Relaxed structures: Fm-3m K2Te(111) on Fm-3m RbBr(100)

5 cells of K2Te(111) on 6 of RbBr(100), with [1-21] along [011]; the film is strained by +1.2% and −2.6% in the plane and +0.7% along its normal. The learned potential PET-MAD placed the film on the substrate, for up to three pairs of terminations. DFT then relaxed up to 6 Å on each side of the interface, with the rest of the substrate held and the rest of the film rigid, and the same atoms of each slab alone.

The interface (36 Br, 40 K, 36 Rb and 20 Te atoms), relaxed in r2SCAN+rVV10:
132
Lattice="-9.6966 0 0 -4.8483 -14.5449 0 0 0 50.4" pbc="T T F"
Rb -12.121 -12.12 6.98
Rb -7.272 -12.12 6.98
Br -9.698 -9.697 6.98
Br -4.849 -9.697 6.98
Rb -7.272 -7.272 6.98
Rb -2.424 -7.272 6.98
Br -9.698 -4.849 6.98
Br -4.85 -4.849 6.98
Rb -7.272 -2.424 6.98
Rb -2.424 -2.424 6.98
Br -4.85 -0.001 6.98
Br -0.001 -0.001 6.98
Rb -14.534 -14.536 10.394
Rb -9.685 -14.536 10.394
Br -12.126 -12.121 10.402
Br -7.277 -12.121 10.402
Rb -9.685 -9.688 10.394
Rb -4.837 -9.688 10.394
Br -7.277 -7.272 10.402
Br -2.429 -7.272 10.402
Rb -9.685 -4.84 10.394
Rb -4.837 -4.84 10.394
Br -7.277 -2.424 10.402
Br -2.429 -2.424 10.402
Rb -12.121 -12.121 13.834
Rb -7.272 -12.121 13.834
Br -9.697 -9.697 13.834
Br -4.848 -9.697 13.834
Rb -7.272 -7.272 13.834
Rb -2.424 -7.272 13.834
Br -9.697 -4.848 13.834
Br -4.848 -4.848 13.834
Rb -7.272 -2.424 13.834
Rb -2.424 -2.424 13.834
Br -4.848 0 13.834
Br 0 0 13.834
Br -12.121 -12.121 17.262
Br -7.272 -12.121 17.262
Rb -9.697 -9.697 17.262
Rb -4.848 -9.697 17.262
Br -7.272 -7.272 17.262
Br -2.424 -7.272 17.262
Rb -9.697 -4.848 17.262
Rb -4.848 -4.848 17.262
Br -7.272 -2.424 17.262
Br -2.424 -2.424 17.262
Rb -4.848 0 17.262
Rb 0 0 17.262
Rb -7.258 -7.29 20.631
Rb -7.257 -2.409 20.629
Br -9.701 -14.533 20.732
Rb -12.125 -12.119 20.701
Rb -7.278 -12.124 20.705
Br -9.705 -9.681 20.736
Br -4.852 -9.711 20.731
Rb -2.453 -7.266 20.731
Br -9.688 -4.849 20.66
Br -4.873 -4.849 20.702
Rb -2.453 -2.431 20.732
Br -0.007 -0.015 20.732
Br -7.232 -7.314 23.983
Rb -9.581 -4.856 24.001
Br -7.23 -2.41 23.978
Br -7.266 -12.196 24.101
Br -12.113 -12.078 24.094
Rb -9.711 -14.504 24.241
Rb -4.861 -9.771 24.238
Rb -9.676 -9.589 24.19
Br -2.453 -7.173 24.155
Rb -4.926 -4.863 24.198
Br -2.455 -2.547 24.153
Rb -9.67 -0.134 24.177
K -2.08 -4.906 26.898
K -6.893 -13.5 27.085
K -11.74 -10.839 27.094
K -6.869 -7.744 27.138
K -6.867 -2.044 27.137
Te -10.103 -13.68 28.12
Te -5.255 -10.659 28.119
Te -10.103 -7.849 28.082
Te -5.256 -4.896 28.117
Te -10.102 -1.951 28.078
K -13.376 -13.627 29.335
K -8.524 -10.717 29.335
K -3.633 -7.79 29.311
K -8.567 -4.897 29.32
K -3.63 -2.006 29.308
K -10.061 -13.625 31.643
K -5.213 -10.716 31.643
K -10.061 -7.807 31.643
K -5.213 -4.898 31.643
K -10.061 -1.99 31.643
Te -13.319 -13.625 32.834
Te -8.471 -10.716 32.834
Te -3.622 -7.807 32.834
Te -8.471 -4.898 32.834
Te -3.622 -1.989 32.834
K -6.878 -13.626 34.03
K -11.726 -10.717 34.03
K -6.878 -7.808 34.03
K -2.03 -4.899 34.03
K -6.878 -1.99 34.03
K -13.293 -13.625 36.37
K -8.445 -10.716 36.37
K -3.597 -7.807 36.37
K -8.445 -4.898 36.37
K -3.597 -1.99 36.37
Te -6.855 -13.625 37.561
Te -11.703 -10.716 37.561
Te -6.855 -7.807 37.561
Te -2.006 -4.898 37.561
Te -6.854 -1.989 37.561
K -10.11 -13.626 38.756
K -5.262 -10.717 38.756
K -10.11 -7.808 38.756
K -5.262 -4.899 38.756
K -10.11 -1.99 38.756
K -6.815 -13.617 41.082
K -11.663 -10.707 41.082
K -6.815 -7.799 41.082
K -1.967 -4.889 41.082
K -6.815 -1.981 41.082
Te -10.079 -13.625 42.309
Te -5.231 -10.716 42.309
Te -10.079 -7.807 42.309
Te -5.231 -4.898 42.309
Te -10.079 -1.989 42.309
K -13.334 -13.624 43.443
K -8.486 -10.715 43.443
K -3.638 -7.806 43.443
K -8.486 -4.897 43.443
K -3.638 -1.988 43.443

The strained slab of Fm-3m K2Te(111) alone (40 K and 20 Te atoms), relaxed in r2SCAN+rVV10:
60
Lattice="-9.6966 0 0 -4.8483 -14.5449 0 0 0 30.24" pbc="T T F"
K -6.849 -13.618 6.892
K -11.7 -10.71 6.894
K -6.85 -7.805 6.886
K -2.003 -4.891 6.883
K -6.85 -1.988 6.898
Te -10.102 -13.625 8.013
Te -5.252 -10.712 8.015
Te -10.105 -7.805 8.011
Te -5.257 -4.9 8.012
Te -10.101 -1.986 8.013
K -13.352 -13.63 9.242
K -8.504 -10.716 9.245
K -8.507 -4.901 9.246
K -3.656 -1.99 9.248
K -3.652 -7.803 9.251
K -10.053 -13.628 11.557
K -5.205 -10.719 11.557
K -10.053 -7.81 11.557
K -5.205 -4.901 11.557
K -10.053 -1.992 11.557
Te -13.311 -13.627 12.748
Te -8.462 -10.719 12.748
Te -3.614 -7.81 12.748
Te -8.462 -4.901 12.748
Te -3.614 -1.992 12.748
K -6.87 -13.629 13.943
K -11.718 -10.72 13.943
K -6.87 -7.811 13.943
K -2.021 -4.902 13.943
K -6.87 -1.993 13.943
K -13.285 -13.628 16.283
K -8.437 -10.719 16.283
K -3.588 -7.81 16.283
K -8.437 -4.901 16.283
K -3.588 -1.992 16.283
Te -6.846 -13.627 17.474
Te -11.694 -10.719 17.474
Te -6.846 -7.81 17.474
Te -1.998 -4.901 17.474
Te -6.846 -1.992 17.474
K -10.102 -13.629 18.67
K -5.254 -10.72 18.67
K -10.102 -7.811 18.67
K -5.254 -4.902 18.67
K -10.102 -1.993 18.67
K -6.806 -13.619 20.996
K -11.655 -10.71 20.996
K -6.806 -7.801 20.996
K -1.958 -4.892 20.996
K -6.806 -1.983 20.996
Te -10.071 -13.627 22.222
Te -5.223 -10.718 22.222
Te -10.071 -7.809 22.222
Te -5.223 -4.9 22.222
Te -10.071 -1.991 22.222
K -13.326 -13.627 23.357
K -8.478 -10.718 23.357
K -3.629 -7.809 23.357
K -8.478 -4.9 23.357
K -3.629 -1.991 23.357
